Relaxed crystal structures

SrNi2F6 (P-31m), relaxed in r2SCAN+U:
{"group": "P-31m", "cell": {"a": 5.247, "c": 5.24}, "sites": [["Sr", "1a", 0, 0, 0], ["Ni", "2d", "1/3", "2/3", 0.5], ["F", "6k", 0.3637, 0, 0.2884]]}

RaNi2F6 (P-31m), relaxed in r2SCAN+U:
{"group": "P-31m", "cell": {"a": 5.336, "c": 5.77}, "sites": [["Ra", "1a", 0, 0, 0], ["Ni", "2d", "1/3", "2/3", 0.5], ["F", "6k", 0.3796, 0, 0.3045]]}

CaNi2F6 (P-31m), relaxed in r2SCAN+U:
{"group": "P-31m", "cell": {"a": 5.188, "c": 4.902}, "sites": [["Ca", "1a", 0, 0, 0], ["Ni", "2d", "1/3", "2/3", 0.5], ["F", "6k", 0.3525, 0, 0.2765]]}

CdNi2F6 (P-31m), relaxed in r2SCAN+U:
{"group": "P-31m", "cell": {"a": 5.197, "c": 4.775}, "sites": [["Cd", "1a", 0, 0, 0], ["Ni", "2d", "1/3", "2/3", 0.5], ["F", "6k", 0.3519, 0, 0.2727]]}
